Relaxed structures: amorphous Co79Zr11Ni10

A learned potential made each cell by melting and quenching, and DFT then relaxed it at 0 K.

A cell of the glass, with its volume free (Co78Ni10Zr11), relaxed in r2SCAN:
99
Lattice="10.6145 0 0 0 10.6145 0 0 0 10.6145" pbc="T T T"
Zr 1.586 2.817 0.245
Co 9.682 3.418 0.224
Co 7.428 3.989 0.213
Zr 4.924 7.349 0.327
Co 9.51 7.432 0.382
Co 5.27 4.624 0.49
Ni 2.961 5.368 0.627
Co 7.31 6.27 0.758
Ni 3.289 0.957 0.888
Zr 5.502 1.969 0.896
Co 2.94 9.179 0.865
Ni 7.439 8.645 1.128
Co 1.079 10.608 1.24
Co 9.774 1.304 1.326
Co 5.238 9.803 1.534
Co 7.658 0.322 1.566
Co 9.479 5.271 1.584
Zr 1.173 7.336 1.91
Co 9.767 9.351 1.879
Co 7.953 2.749 2.058
Co 3.552 3.586 2.05
Co 1.127 4.551 2.144
Co 5.041 5.665 2.561
Co 8.756 7.291 2.725
Co 1.707 1.815 2.761
Co 10.156 3.091 2.783
Co 7.512 5.184 2.797
Co 3.718 8.103 2.846
Co 5.934 3.48 3.008
Co 6.401 7.5 2.996
Co 3.686 0.074 3.082
Co 6.101 0.885 3.302
Co 2.824 5.674 3.281
Co 10.421 0.425 3.416
Co 1.682 9.569 3.4
Co 7.964 9.596 3.441
Co 8.333 1.394 3.892
Co 4.032 2.24 3.872
Co 5.517 9.355 3.97
Co 10.346 8.443 4.088
Co 2.12 3.627 4.245
Zr 10.319 5.542 4.382
Co 8.081 3.732 4.497
Co 4.644 4.445 4.735
Co 4.427 6.851 4.671
Co 1.876 7.314 4.708
Co 10.304 2.494 4.933
Co 6.821 5.837 4.897
Co 8.131 7.938 5.045
Co 6.148 2.413 5.136
Co 3.539 9.185 5.128
Zr 1.917 1.101 5.347
Co 4.624 0.635 5.483
Co 6.904 10.561 5.513
Co 2.747 5.326 5.798
Zr 9.503 10.34 5.758
Co 5.962 7.995 5.908
Ni 1.33 9.312 5.924
Ni 8.227 2.035 6.225
Co 10.292 7.766 6.389
Co 1.251 3.618 6.452
Ni 9.418 4.152 6.469
Co 6.85 3.967 6.745
Co 5.308 5.696 6.803
Co 0.692 5.805 6.867
Zr 4.073 3.098 7.055
Zr 8.224 6.331 7.224
Zr 3.318 7.49 7.204
Co 5.109 9.813 7.243
Co 10.302 2.091 7.278
Co 7.51 9.148 7.359
Co 2.909 10.489 7.411
Co 6.338 1.297 7.489
Co 0.462 0.05 7.863
Co 8.583 0.59 8.166
Co 1.892 2.155 8.27
Ni 5.727 7.636 8.34
Co 1.5 8.729 8.263
Co 9.572 8.869 8.412
Co 8.342 3.291 8.532
Co 10.607 3.981 8.66
Co 2.124 4.89 8.662
Co 0.13 6.851 8.8
Co 4.272 5.582 8.957
Ni 4.237 1.134 9.062
Ni 5.996 2.96 9.106
Co 6.556 5.364 9.071
Co 3.82 9.259 9.304
Co 7.772 7.69 9.495
Co 1.991 0.189 9.649
Co 10.323 1.429 9.599
Zr 6.394 10.102 9.644
Ni 8.925 5.469 9.71
Co 3.734 3.413 9.767
Co 2.32 7.171 9.844
Co 7.973 1.683 10.246
Co 9.087 10.029 10.346
Co 0.643 8.864 10.38
Co 0.602 5.472 10.588

A cell of the glass, with its volume free (Co80Ni10Zr11), relaxed in r2SCAN:
101
Lattice="10.6868 0 0 0 10.6868 0 0 0 10.6868" pbc="T T T"
Zr 1.287 1.786 0.021
Co 0.979 5.785 0.142
Co 7.149 0.781 0.175
Co 3.903 2.225 0.421
Co 7.903 7.428 0.452
Co 5.93 9.174 0.53
Co 5.502 6.888 0.6
Co 6.131 2.893 0.674
Co 2.749 10.121 0.682
Co 2.498 4.046 0.861
Co 8.326 3.474 1.115
Ni 10.64 3.869 1.114
Ni 9.41 0.353 1.188
Co 4.766 4.75 1.17
Co 1.323 8.06 1.283
Ni 3.679 8.104 1.37
Co 7.113 5.397 1.7
Co 9.732 8.769 1.807
Co 7.572 9.782 2.025
Co 2.441 6.05 2.08
Zr 9.731 6.14 2.156
Co 0.884 10.376 2.175
Zr 5.19 0.552 2.262
Co 2.51 1.471 2.274
Co 7.717 1.593 2.498
Co 10.384 1.998 2.547
Co 4.18 3.076 2.686
Co 7.223 7.578 2.692
Co 5.245 8.693 2.982
Co 6.454 3.644 3.112
Co 2.952 9.707 3.175
Co 9.004 3.823 3.365
Zr 1.469 3.878 3.403
Zr 4.729 6.036 3.479
Zr 1.143 7.694 3.811
Zr 9.577 10.55 3.921
Co 1.324 0.998 4.222
Co 7.7 5.719 4.232
Ni 8.901 7.865 4.257
Co 7.036 10.288 4.343
Ni 3.575 1.396 4.404
Co 5.867 1.843 4.56
Co 10.309 5.611 4.605
Co 8.092 2.097 4.785
Co 4.175 3.758 4.893
Co 6.266 7.569 5.015
Co 10.362 2.56 5.122
Co 2.529 5.507 5.185
Zr 4.682 9.945 5.308
Co 3.464 7.68 5.421
Co 1.846 9.674 5.385
Co 6.373 4.192 5.482
Co 2.198 2.769 5.773
Co 8.717 4.259 5.816
Ni 10.259 9.063 5.77
Ni 4.762 5.877 6.248
Co 1.155 7.242 6.306
Co 8.856 0.542 6.4
Co 0.445 0.704 6.454
Co 9.422 6.74 6.483
Co 4.703 2.157 6.649
Co 2.711 0.708 6.739
Co 6.506 0.526 6.755
Zr 0.601 4.584 6.767
Zr 7.734 8.872 6.78
Co 7.327 2.626 7.012
Co 7.003 6.224 7.055
Ni 5.145 8.095 7.24
Co 3.424 4.152 7.302
Co 2.816 8.895 7.409
Co 9.558 2.569 7.624
Co 5.861 4.191 7.816
Co 2.738 6.5 7.841
Co 4.502 10.575 7.9
Ni 1.315 2.324 8.004
Co 8.658 4.825 8.085
Zr 0.007 8.914 8.129
Co 8.106 0.799 8.635
Co 10.422 0.659 8.727
Co 3.475 2.062 8.737
Co 4.916 6.165 8.725
Co 0.235 6.271 8.672
Co 8.627 7.063 8.78
Co 5.821 1.853 8.894
Co 6.399 9.997 8.972
Co 2.221 10.572 8.973
Co 2.11 4.397 9.215
Co 6.524 7.739 9.245
Co 7.658 3.174 9.407
Co 10.555 3.85 9.356
Co 4.182 8.576 9.513
Co 4.472 4.002 9.664
Co 1.919 8.033 9.702
Co 6.747 5.281 9.979
Co 8.533 9.493 10.134
Co 4.564 0.228 10.212
Co 9.396 2.026 10.326
Co 9.098 5.325 10.41
Co 3.318 6.241 10.437
Co 10.191 7.62 10.491
Ni 0.385 9.864 10.579

A cell of the glass, with its volume free (Co78Ni10Zr11), relaxed in r2SCAN:
99
Lattice="10.6327 0 0 0 10.6327 0 0 0 10.6327" pbc="T T T"
Zr 6.149 4.095 0.392
Co 3.297 4.45 0.54
Co 0.176 0.386 0.629
Co 7.809 8.382 0.561
Zr 0.588 3.215 0.674
Co 10.066 8.904 0.762
Co 4.088 9.398 0.832
Co 9.575 6.465 0.943
Co 3.143 7.04 0.932
Co 5.689 7.697 0.911
Co 1.189 5.672 1.066
Co 4.641 0.965 1.172
Co 6.835 1.635 1.49
Co 2.11 0.975 1.723
Co 1.885 9.003 1.827
Co 8.471 10.567 1.756
Co 8.553 3.221 1.879
Co 7.635 5.752 2.059
Co 4.006 2.951 2.195
Ni 5.041 5.765 2.182
Co 6.109 9.795 2.231
Co 10.145 1.491 2.506
Co 0.373 7.306 2.674
Co 8.707 8.227 2.717
Ni 4.127 8.112 2.787
Co 6.173 3.589 2.883
Co 10.555 9.849 2.97
Co 1.769 2.853 3.08
Co 10.562 4.714 3.061
Zr 2.714 5.465 3.183
Co 6.519 7.597 3.218
Co 3.613 10.614 3.174
Co 5.702 1.212 3.491
Co 7.986 1.716 3.749
Ni 8.289 4.102 4.009
Co 9.008 6.307 4.012
Co 7.837 9.972 4.105
Ni 1.334 0.749 4.181
Co 6.353 5.533 4.258
Co 10.289 2.692 4.38
Zr 2.172 8.608 4.494
Co 4.479 6.865 4.703
Co 10.096 8.516 4.834
Zr 3.821 2.427 4.927
Co 0.661 6.397 4.913
Zr 5.294 9.397 4.884
Ni 6.34 3.241 5.126
Ni 1.561 4.129 5.068
Co 9.624 0.459 5.171
Co 7.824 7.851 5.279
Co 6.595 0.931 5.693
Co 9.909 4.601 5.651
Co 3.03 0.161 5.798
Co 2.708 6.131 5.892
Co 7.612 5.286 6.207
Co 5.097 4.87 6.31
Co 5.939 7.145 6.433
Co 0.806 10.067 6.383
Zr 8.417 2.601 6.522
Co 9.63 6.725 6.54
Zr 1.012 2.078 6.628
Co 7.316 9.636 6.771
Co 3.701 8.533 6.854
Co 3.039 4.101 7.013
Co 9.509 9.003 7.105
Co 4.834 0.177 7.191
Co 5.553 2.619 7.271
Co 0.824 4.943 7.301
Zr 1.266 7.628 7.632
Ni 9.6 0.679 7.77
Co 4.03 6.398 7.809
Co 7.82 7.429 7.786
Co 3.419 1.865 8.028
Ni 2.418 10.23 8.058
Co 8.847 5.222 8.22
Co 6.876 0.721 8.312
Co 6.263 5.575 8.268
Ni 10.067 3.21 8.643
Co 7.258 3.503 8.708
Zr 5.766 8.524 8.841
Co 4.426 4.041 8.903
Co 1.884 3.564 9.015
Co 0.156 9.646 9.103
Co 0.972 1.306 9.198
Co 8.325 9.608 9.197
Co 9.566 7.508 9.344
Co 2.45 5.82 9.414
Co 3.225 8.227 9.44
Co 0.157 5.453 9.526
Co 4.293 10.617 9.473
Co 5.549 1.935 9.738
Zr 8.67 1.612 10.118
Co 4.759 6.172 10.115
Co 7.481 6.372 10.078
Co 3.152 2.109 10.4
Ni 2.135 10.158 10.378
Co 8.834 4.439 10.544
Co 1.114 7.672 10.478
Co 6.498 10.393 10.628

A cell of the glass, with its volume free (Co80Ni10Zr11), relaxed in r2SCAN:
101
Lattice="10.673 0 0 0 10.673 0 0 0 10.673" pbc="T T T"
Co 0.713 8.243 0.324
Co 6.396 0.859 0.411
Co 7.76 2.816 0.405
Ni 9.338 6.882 0.479
Co 5.285 8.693 0.525
Co 1.005 5.868 0.665
Co 8.66 0.43 0.825
Zr 3.729 0.849 0.911
Co 3.397 5.234 0.867
Co 7.569 9.096 1.099
Co 10.049 2.454 1.292
Co 6.961 6.78 1.45
Co 9.883 9.212 1.637
Co 2.498 7.606 1.758
Co 6.146 4.683 1.886
Co 1.057 4.014 1.992
Co 4.717 6.757 1.979
Co 1.505 1.648 2.145
Co 3.516 3.331 2.089
Co 1.552 9.851 2.146
Co 5.56 2.38 2.336
Zr 8.876 4.763 2.351
Co 4.02 9.196 2.42
Co 5.948 10.562 2.394
Co 7.875 1.856 2.524
Co 0.332 7.051 2.573
Co 10.07 0.56 2.842
Ni 8.641 7.644 2.753
Ni 2.536 5.624 3.114
Co 6.296 8.337 3.147
Co 8.099 10.12 3.36
Co 3.684 0.796 3.524
Co 4.682 4.806 3.672
Co 10.359 2.692 3.809
Co 6.94 6.101 3.933
Co 6.827 3.626 4.045
Co 10.457 8.972 4.025
Co 0.532 5.003 4.122
Ni 4.169 7.199 4.162
Co 2.553 9.25 4.217
Co 1.236 0.425 4.297
Co 6.035 1.161 4.309
Zr 2.292 2.897 4.337
Co 9.609 6.565 4.545
Co 5.034 9.641 4.608
Co 8.334 1.847 4.777
Co 1.418 7.296 4.788
Co 8.081 8.238 4.939
Co 4.772 2.962 5.15
Co 9.111 4.291 5.072
Co 9.698 0.062 5.422
Co 7.226 10.197 5.58
Co 5.631 5.382 5.807
Co 5.955 7.75 5.813
Zr 2.899 5.306 5.985
Co 3.63 8.407 6.067
Ni 0.523 3.652 6.156
Zr 3.741 0.699 6.305
Co 8.007 6.166 6.315
Co 0.935 1.393 6.367
Co 7.288 3.846 6.383
Co 1.463 9.725 6.405
Co 6.619 1.626 6.534
Co 0.107 6.014 6.469
Co 9.126 2.109 6.937
Zr 9.869 8.408 6.871
Co 5.657 9.888 7.236
Co 1.811 7.417 7.264
Co 2.532 2.943 7.365
Co 5.142 3.404 7.394
Ni 9.431 4.4 7.52
Co 4.374 6.761 7.542
Co 7.37 8.192 7.598
Co 8.145 10.624 7.65
Co 10.416 0.199 7.932
Ni 3.272 9.224 8.135
Co 6.375 5.704 8.185
Co 1.228 4.89 8.257
Co 0.295 2.516 8.401
Co 2.137 0.645 8.583
Co 8.686 6.413 8.598
Co 7.526 3.451 8.673
Co 3.764 4.744 8.673
Co 6.358 1.424 8.772
Co 1.046 9.11 8.84
Co 4.007 1.983 8.86
Co 5.35 8.27 8.903
Co 0.172 6.85 9.081
Co 8.809 1.461 9.401
Ni 4.701 10.513 9.43
Co 7.05 9.901 9.525
Co 9.287 8.965 9.649
Zr 2.802 7.001 9.687
Zr 9.872 4.313 10.048
Co 7.253 7.535 9.965
Zr 2.112 3.229 10.247
Co 5.252 6.213 10.33
Zr 5.343 3.536 10.364
Ni 7.509 5.2 10.454
Zr 0.469 0.41 10.615
Ni 2.804 9.427 10.599
